Relaxed structures: Pm-3m Fe4N(100) on I-42d CuAlTe2(001)

5 cells of Fe4N(100) on 2 of CuAlTe2(001), with [02-1] along [110]; the film is strained by +0.4% and +0.4% in the plane and −0.5% along its normal. The learned potential PET-MAD placed the film on the substrate, for up to three pairs of terminations. DFT then relaxed up to 6 Å on each side of the interface, with the rest of the substrate held and the rest of the film rigid, and the same atoms of each slab alone.

The strained slab of Pm-3m Fe4N(100) alone (80 Fe and 20 N atoms), relaxed in r2SCAN+rVV10:
100
Lattice="6.0173 6.0173 0 -6.0173 6.0173 0 0 0 26.88" pbc="T T F"
Fe 4.214 7.545 6.75
Fe 0.604 8.747 6.75
Fe 3.012 3.931 6.752
Fe -0.602 5.135 6.752
Fe -4.211 6.34 6.751
Fe 0.605 2.727 7.137
Fe -3.003 3.93 7.137
Fe 1.81 6.329 7.136
Fe -1.803 7.538 7.137
Fe -0.596 11.145 7.137
N 3.008 3.939 8.74
N -0.603 5.143 8.74
N -4.214 6.347 8.74
N 4.211 7.55 8.739
N 0.601 8.753 8.739
Fe -0.002 0.932 8.757
Fe -1.205 3.338 8.757
Fe 1.202 4.541 8.756
Fe -2.409 5.745 8.757
Fe 3.608 5.746 8.756
Fe -0.002 6.949 8.755
Fe -3.612 8.152 8.757
Fe 2.406 8.153 8.757
Fe -1.205 9.356 8.757
Fe 1.201 10.559 8.757
Fe 0.594 2.749 10.618
Fe -3.016 3.952 10.619
Fe 3.001 3.954 10.625
Fe -0.609 5.158 10.625
Fe -4.22 6.361 10.626
Fe 1.797 6.359 10.618
Fe -1.813 7.563 10.618
Fe 4.204 7.564 10.625
Fe 0.594 8.768 10.625
Fe -0.61 11.173 10.619
Fe -0.01 0.95 12.497
Fe -1.214 3.357 12.497
N 2.998 3.959 12.497
Fe 1.193 4.56 12.497
N -0.612 5.162 12.497
Fe -2.417 5.764 12.497
Fe 3.6 5.764 12.497
N -4.223 6.365 12.497
Fe -0.01 6.967 12.497
N 4.202 7.569 12.497
Fe -3.621 8.171 12.497
Fe 2.396 8.171 12.497
N 0.591 8.772 12.497
Fe -1.214 9.374 12.497
Fe 1.193 10.578 12.497
Fe 0.591 2.755 14.383
Fe -3.019 3.959 14.383
Fe 2.998 3.959 14.383
Fe -0.612 5.162 14.383
Fe -4.223 6.365 14.383
Fe 1.795 6.365 14.383
Fe -1.816 7.569 14.383
Fe 4.202 7.569 14.383
Fe 0.591 8.772 14.383
Fe -0.612 11.179 14.383
Fe -0.01 0.95 16.269
Fe -1.214 3.357 16.269
N 2.998 3.959 16.269
Fe 1.193 4.56 16.269
N -0.612 5.162 16.269
Fe -2.417 5.764 16.269
Fe 3.6 5.764 16.269
N -4.223 6.365 16.269
Fe -0.01 6.967 16.269
N 4.202 7.569 16.269
Fe -3.621 8.171 16.269
Fe 2.396 8.171 16.269
N 0.591 8.772 16.269
Fe -1.214 9.374 16.269
Fe 1.193 10.578 16.269
Fe 0.591 2.755 18.154
Fe -3.019 3.959 18.154
Fe 2.998 3.959 18.154
Fe -0.612 5.162 18.154
Fe -4.223 6.365 18.154
Fe 1.795 6.365 18.154
Fe -1.816 7.569 18.154
Fe 4.202 7.569 18.154
Fe 0.591 8.772 18.154
Fe -0.612 11.179 18.154
Fe -0.01 0.95 20.04
Fe -1.214 3.357 20.04
N 2.998 3.959 20.04
Fe 1.193 4.56 20.04
N -0.612 5.162 20.04
Fe -2.417 5.764 20.04
Fe 3.6 5.764 20.04
N -4.223 6.365 20.04
Fe -0.01 6.967 20.04
N 4.202 7.569 20.04
Fe -3.621 8.171 20.04
Fe 2.396 8.171 20.04
N 0.591 8.772 20.04
Fe -1.214 9.374 20.04
Fe 1.193 10.578 20.04

The interface (14 Al, 14 Cu, 80 Fe, 20 N and 28 Te atoms), relaxed in r2SCAN+rVV10:
156
Lattice="6.0173 6.0173 0 -6.0173 6.0173 0 0 0 50.4" pbc="T T F"
Te -1.604 4.869 7.423
Te 4.414 4.869 7.423
Cu -2.387 3.642 9.421
Cu 3.63 3.642 9.421
Al -0.543 5.573 9.516
Al 5.474 5.573 9.516
Te -4.499 4.511 10.742
Te 1.518 4.511 10.742
Te -1.598 1.603 10.785
Te -1.598 7.62 10.785
Cu -3.025 6.016 12.241
Cu 2.993 6.016 12.241
Al 0.026 3.001 12.289
Al 0.026 9.018 12.289
Te -1.504 4.566 13.771
Te 4.513 4.566 13.771
Te -4.513 7.468 13.771
Te 1.504 7.468 13.771
Cu 0 0 15.266
Al -3.009 3.009 15.266
Al 3.009 3.009 15.266
Cu 0 6.017 15.266
Te -1.451 1.504 16.761
Te 1.451 4.513 16.761
Te -1.451 7.522 16.761
Te 1.451 10.53 16.761
Cu 0 3.009 18.256
Al -3.009 6.017 18.256
Al 3.009 6.017 18.256
Cu 0 9.026 18.256
Te 1.504 1.558 19.751
Te -1.504 4.459 19.751
Te 1.504 7.575 19.751
Te -1.504 10.477 19.751
Al 0 0 21.246
Cu -3.009 3.009 21.246
Cu 3.009 3.009 21.246
Al 0 6.017 21.246
Te -4.459 4.513 22.741
Te 1.558 4.513 22.741
Te -1.558 7.522 22.741
Te 4.459 7.522 22.741
Al 0.046 2.946 24.222
Al -0.055 9.123 24.24
Cu 3.102 5.938 24.289
Cu -3.115 6.084 24.277
Te -1.825 4.172 25.55
Te 1.576 7.598 25.622
Te 1.54 1.608 25.911
Te -1.289 10.706 25.88
Cu -0.183 5.937 26.224
Al -2.654 9.127 27.539
Al 2.95 8.818 27.711
Te 1.456 4.936 27.946
Te -1.975 6.533 27.96
Cu 0.221 1.603 28.169
Fe -1.671 2.194 29.669
Fe -2.732 4.587 29.652
N -4.553 5.157 29.722
N 3.938 6.348 29.74
Fe 2.101 6.9 29.668
Fe 1.208 9.292 29.656
N 2.657 2.748 29.787
N -0.956 3.981 29.821
N 0.319 7.638 29.763
Fe -0.35 5.852 29.901
Fe -1.449 8.344 29.851
Fe 0.793 3.351 29.956
Fe 3.243 4.571 29.964
Fe 5.703 5.746 29.951
Fe -3.895 6.935 30.063
Fe -4.428 5.024 31.637
Fe 3.89 6.389 31.648
Fe 2.743 8.694 31.647
Fe 0.311 1.508 31.711
Fe -0.965 3.924 31.676
Fe 1.487 5.127 31.719
Fe -2.027 6.34 31.728
Fe 0.38 7.578 31.651
Fe -3.253 8.761 31.685
Fe -0.851 9.974 31.681
Fe -1.462 2.043 33.546
N -4.465 5.06 33.533
N 3.954 6.258 33.534
Fe -3.838 6.854 33.54
Fe 2.15 6.867 33.55
N 0.347 7.469 33.538
Fe 0.953 9.272 33.541
Fe -0.256 11.672 33.525
Fe 0.938 3.241 33.558
N -0.861 3.853 33.551
Fe -2.672 4.432 33.56
Fe 3.341 4.465 33.565
Fe -0.264 5.667 33.57
Fe -1.446 8.094 33.565
N -3.263 8.669 33.555
Fe 0.348 1.388 35.425
Fe -0.855 3.795 35.425
Fe -4.465 4.998 35.425
Fe 1.552 4.998 35.425
Fe -2.059 6.202 35.425
Fe 3.959 6.202 35.425
Fe 0.348 7.405 35.425
Fe -3.262 8.609 35.425
Fe 2.755 8.609 35.425
Fe -0.855 9.812 35.425
Fe -1.457 1.99 37.31
Fe 0.95 3.193 37.31
N -0.855 3.795 37.31
Fe -2.66 4.397 37.31
Fe 3.357 4.397 37.31
N -4.465 4.998 37.31
Fe -0.253 5.6 37.31
N 3.959 6.202 37.31
Fe -3.864 6.804 37.31
Fe 2.154 6.804 37.31
N 0.348 7.405 37.31
Fe -1.457 8.007 37.31
N -3.262 8.609 37.31
Fe 0.95 9.211 37.31
Fe -0.253 11.617 37.31
Fe 0.348 1.388 39.196
Fe -0.855 3.795 39.196
Fe -4.465 4.998 39.196
Fe 1.552 4.998 39.196
Fe -2.059 6.202 39.196
Fe 3.959 6.202 39.196
Fe 0.348 7.405 39.196
Fe -3.262 8.609 39.196
Fe 2.755 8.609 39.196
Fe -0.855 9.812 39.196
Fe -1.457 1.99 41.082
Fe 0.95 3.193 41.082
N -0.855 3.795 41.082
Fe -2.66 4.397 41.082
Fe 3.357 4.397 41.082
N -4.465 4.998 41.082
Fe -0.253 5.6 41.082
N 3.959 6.202 41.082
Fe -3.864 6.804 41.082
Fe 2.154 6.804 41.082
N 0.348 7.405 41.082
Fe -1.457 8.007 41.082
N -3.262 8.609 41.082
Fe 0.95 9.211 41.082
Fe -0.253 11.617 41.082
Fe 0.348 1.388 42.968
Fe -0.855 3.795 42.968
Fe -4.465 4.998 42.968
Fe 1.552 4.998 42.968
Fe -2.059 6.202 42.968
Fe 3.959 6.202 42.968
Fe 0.348 7.405 42.968
Fe -3.262 8.609 42.968
Fe 2.755 8.609 42.968
Fe -0.855 9.812 42.968

The strained slab of Pm-3m Fe4N(100) alone (80 Fe and 20 N atoms), relaxed in r2SCAN+rVV10:
100
Lattice="6.0173 6.0173 0 -6.0173 6.0173 0 0 0 26.88" pbc="T T F"
N -1.623 3.151 6.781
N 3.191 5.558 6.781
N -0.42 6.761 6.781
N -4.03 7.965 6.781
N 0.784 10.371 6.781
Fe 2.588 3.751 7.023
Fe -1.022 4.954 7.023
Fe -4.633 6.158 7.023
Fe 3.791 7.361 7.023
Fe 0.181 8.565 7.023
Fe 0.181 2.55 7.148
Fe -3.429 3.753 7.148
Fe 1.384 6.16 7.148
Fe -2.226 7.364 7.148
Fe -1.023 10.974 7.148
Fe -0.358 0.831 8.848
Fe -1.563 3.243 8.759
Fe 0.845 4.441 8.848
Fe -2.765 5.645 8.848
Fe 3.251 5.65 8.759
Fe -0.359 6.854 8.759
Fe -3.97 8.057 8.759
Fe 2.048 8.052 8.848
Fe -1.562 9.255 8.848
Fe 0.844 10.464 8.759
Fe 0.306 2.708 10.617
N -1.499 3.31 10.635
Fe -3.304 3.911 10.617
Fe 2.714 3.912 10.644
Fe -0.896 5.115 10.644
N 3.315 5.717 10.635
Fe -4.507 6.319 10.644
Fe 1.51 6.318 10.617
N -0.296 6.92 10.635
Fe -2.101 7.522 10.617
Fe 3.918 7.522 10.644
N -3.906 8.124 10.635
Fe 0.307 8.726 10.644
N 0.908 10.531 10.635
Fe -0.897 11.132 10.616
Fe -0.268 0.938 12.497
Fe 2.139 2.142 12.497
Fe -1.472 3.345 12.497
Fe 0.935 4.549 12.497
Fe -2.675 5.752 12.497
Fe 3.342 5.752 12.497
Fe -0.268 6.956 12.497
Fe 2.139 8.159 12.497
Fe -1.472 9.362 12.497
Fe 0.935 10.566 12.497
N 2.139 2.142 14.383
Fe 0.333 2.743 14.383
N -1.472 3.345 14.383
Fe -3.277 3.947 14.383
Fe 2.74 3.947 14.383
Fe -0.87 5.15 14.383
Fe 5.147 5.15 14.383
N 3.342 5.752 14.383
Fe -4.481 6.354 14.383
Fe 1.537 6.354 14.383
N -0.268 6.956 14.383
Fe -2.074 7.557 14.383
Fe 3.944 7.557 14.383
Fe 0.333 8.761 14.383
N 0.935 10.566 14.383
Fe -0.268 0.938 16.269
Fe 2.139 2.142 16.269
Fe -1.472 3.345 16.269
Fe 0.935 4.549 16.269
Fe -2.675 5.752 16.269
Fe 3.342 5.752 16.269
Fe -0.268 6.956 16.269
Fe 2.139 8.159 16.269
Fe -1.472 9.362 16.269
Fe 0.935 10.566 16.269
N 2.139 2.142 18.154
Fe 0.333 2.743 18.154
N -1.472 3.345 18.154
Fe -3.277 3.947 18.154
Fe 2.74 3.947 18.154
Fe -0.87 5.15 18.154
Fe 5.147 5.15 18.154
N 3.342 5.752 18.154
Fe -4.481 6.354 18.154
Fe 1.537 6.354 18.154
N -0.268 6.956 18.154
Fe -2.074 7.557 18.154
Fe 3.944 7.557 18.154
Fe 0.333 8.761 18.154
N 0.935 10.566 18.154
Fe -0.268 0.938 20.04
Fe 2.139 2.142 20.04
Fe -1.472 3.345 20.04
Fe 0.935 4.549 20.04
Fe -2.675 5.752 20.04
Fe 3.342 5.752 20.04
Fe -0.268 6.956 20.04
Fe 2.139 8.159 20.04
Fe -1.472 9.362 20.04
Fe 0.935 10.566 20.04
